Relaxed point defects in ZrCu2Cs2Te4 (C222)

Each is one defect in a periodic cell, named by the atoms that it adds and removes. Nearby atoms may have rearranged, and its site needn't be the most stable one. Unless it was free, the lattice is the bulk crystal's, which may come from another functional.

One interstitial H atom (Cs12Cu12HTe24Zr6, charge +1), loosely relaxed in r2SCAN:
55
Lattice="0 0 -12.5879 9.4412 -7.7686 -6.2939 -9.4412 -7.7686 -6.2939" pbc="T T T"
Te 1.622 -14.068 -23.484
Te -1.602 -14.035 -20.521
Cs 1.588 -11.588 -20.414
Zr 0.005 -15.524 -18.892
Zr 9.397 -7.797 -18.893
H -6.456 -7.494 -17.389
Te 1.616 -14.029 -17.278
Cs -1.548 -11.672 -17.32
Cs 4.715 -11.643 -17.328
Te -4.77 -9.26 -17.256
Te 1.514 -9.234 -17.27
Te -1.532 -6.255 -17.279
Te 4.757 -6.259 -17.274
Cu -0.001 -15.484 -15.74
Cu -3.155 -7.723 -15.749
Cu 3.135 -7.744 -15.743
Te -1.612 -14.025 -14.172
Cs 1.59 -11.599 -14.193
Te -1.562 -9.252 -14.239
Te 4.766 -9.234 -14.221
Te -4.802 -6.264 -14.236
Te 1.504 -6.28 -14.212
Cs -1.589 -3.916 -14.175
Cs 4.721 -3.914 -14.181
Cu -6.317 -7.756 -12.616
Zr -3.182 -7.763 -12.612
Cu -0.029 -7.771 -12.608
Zr 3.137 -7.761 -12.601
Cu 6.289 -7.738 -12.601
Cs -1.62 -11.575 -11.019
Cs 4.763 -11.571 -11.026
Te -4.807 -9.251 -10.994
Te 1.51 -9.258 -10.989
Te -1.563 -6.293 -10.98
Te 4.754 -6.266 -10.98
Cs 1.552 -3.949 -11.018
Te -1.649 -1.494 -10.988
Cu -3.18 -7.788 -9.462
Cu 3.127 -7.761 -9.453
Cu -0.037 -0.04 -9.433
Te -1.541 -9.251 -7.916
Te 4.763 -9.235 -7.92
Te -4.777 -6.279 -7.917
Te 1.508 -6.28 -7.921
Cs -1.566 -3.874 -7.873
Cs 4.705 -3.907 -7.862
Te 1.603 -1.502 -7.927
Cu -6.234 -7.873 -6.398
Cu -0.008 -7.756 -6.302
Zr 3.14 -7.754 -6.302
Zr -3.125 -7.747 -6.309
Cu 6.272 -7.749 -6.292
Cs 1.575 -3.898 -4.742
Te -1.611 -1.446 -4.677
Te 1.578 -1.5 -1.625

One interstitial H atom (Cs12Cu12HTe24Zr6, charge -1), loosely relaxed in r2SCAN:
55
Lattice="0 0 -12.5879 9.4412 -7.7686 -6.2939 -9.4412 -7.7686 -6.2939" pbc="T T T"
Te -1.619 -14.034 -20.536
Cs 1.571 -11.658 -20.482
Cs -4.749 -11.608 -20.407
Zr -0.018 -15.52 -18.896
Zr -3.388 -7.913 -18.901
Zr 3.122 -7.773 -18.877
Te 1.576 -14.018 -17.273
Cs -1.553 -11.634 -17.286
Cs 4.733 -11.628 -17.325
Te 1.485 -9.239 -17.268
Te -7.722 -6.392 -17.344
Te -1.64 -6.273 -17.314
Te 4.741 -6.283 -17.253
Te -4.67 -9.417 -16.951
Cu -9.401 -7.765 -15.769
Cu -3.101 -7.785 -15.688
Cu 3.11 -7.766 -15.726
Te -1.623 -14.023 -14.181
Cs 1.609 -11.668 -14.161
Te 4.762 -9.22 -14.209
Te -4.745 -6.254 -14.171
Te 1.521 -6.263 -14.184
Cs -1.604 -3.941 -14.2
Te -1.487 -9.259 -14.128
Cu 0.009 -7.753 -12.552
Zr 3.15 -7.752 -12.579
Cu -6.298 -7.725 -12.574
Zr -3.128 -7.748 -12.554
Cu 6.28 -7.721 -12.6
Cs -1.54 -11.662 -11
Te 1.542 -9.266 -10.969
Te 4.751 -6.259 -10.951
Te -1.5 -6.226 -10.974
Cs 1.616 -3.833 -11.006
Te -1.611 -1.485 -10.988
Te -4.781 -9.191 -10.932
Cu 9.356 -7.74 -9.487
Cu 3.136 -7.772 -9.434
Cu -3.155 -7.624 -9.432
Te -4.662 -5.999 -7.952
Te -1.592 -9.255 -7.93
Te 4.755 -9.252 -7.903
Te 1.498 -6.301 -7.91
Te 1.615 -1.483 -7.88
Cs -1.528 -3.898 -7.839
Cs 4.732 -3.907 -7.752
H -4.884 -8.763 -7.192
Cu -6.273 -8 -6.64
Cu -0.117 -7.758 -6.299
Cu 6.283 -7.757 -6.285
Cs 1.531 -3.949 -4.761
Cs -4.702 -3.895 -4.728
Te -1.664 -1.472 -4.713
Te 1.474 -1.579 -1.754
Zr 0.019 -0.031 -0.045

One interstitial H atom (Cs12Cu12HTe24Zr6, atomic moments summing to 0.7 μB), loosely relaxed in r2SCAN:
55
Lattice="0 0 -12.5879 9.4412 -7.7686 -6.2939 -9.4412 -7.7686 -6.2939" pbc="T T T"
Zr -0.028 -15.511 -25.142
Te 1.512 -13.995 -23.486
Te -1.67 -14.064 -20.47
Cs 1.526 -11.622 -20.423
Cu -0.105 -7.77 -18.871
Zr 3.094 -7.77 -18.879
Cu 6.25 -7.78 -18.882
H -5.007 -6.867 -18.072
Cs 4.697 -11.616 -17.385
Te 1.599 -14.048 -17.284
Cs -1.568 -11.673 -17.319
Te 1.467 -9.244 -17.261
Te 4.724 -6.293 -17.262
Te -4.727 -9.46 -17.249
Te -1.614 -6.284 -17.249
Cu 0.007 -15.517 -15.709
Cu -3.193 -7.862 -15.742
Cu 3.105 -7.773 -15.731
Cu 9.373 -7.784 -15.697
Te -1.648 -14.053 -14.187
Cs 1.563 -11.658 -14.168
Te -1.553 -9.297 -14.206
Te 4.728 -9.269 -14.201
Te -4.808 -6.322 -14.246
Te 1.491 -6.279 -14.201
Cs -1.584 -3.882 -14.154
Cs 4.709 -3.92 -14.164
Cu -6.331 -7.789 -12.61
Zr -3.183 -7.788 -12.615
Cu -0.042 -7.778 -12.607
Zr 3.11 -7.776 -12.583
Cu 6.251 -7.788 -12.56
Zr 9.409 -7.784 -12.574
Cs 4.684 -11.657 -11.04
Cs -1.618 -11.628 -10.993
Te -4.805 -9.295 -11.01
Te 1.478 -9.265 -10.977
Te -1.563 -6.287 -11.002
Te 4.727 -6.295 -10.954
Cs 1.554 -3.907 -11.006
Te -1.647 -1.498 -10.98
Cu -3.157 -7.807 -9.495
Cu 3.085 -7.772 -9.439
Te -4.748 -6.221 -8.153
Te -1.638 -9.253 -7.869
Te 4.713 -9.257 -7.914
Te 1.461 -6.292 -7.901
Cs -1.592 -3.883 -7.866
Te 1.567 -1.517 -7.906
Cs 4.696 -3.927 -7.84
Zr -3.316 -7.69 -6.279
Cu -6.25 -7.602 -6.171
Cs 1.547 -3.895 -4.703
Te -1.639 -1.49 -4.637
Te 1.685 -1.392 -1.551
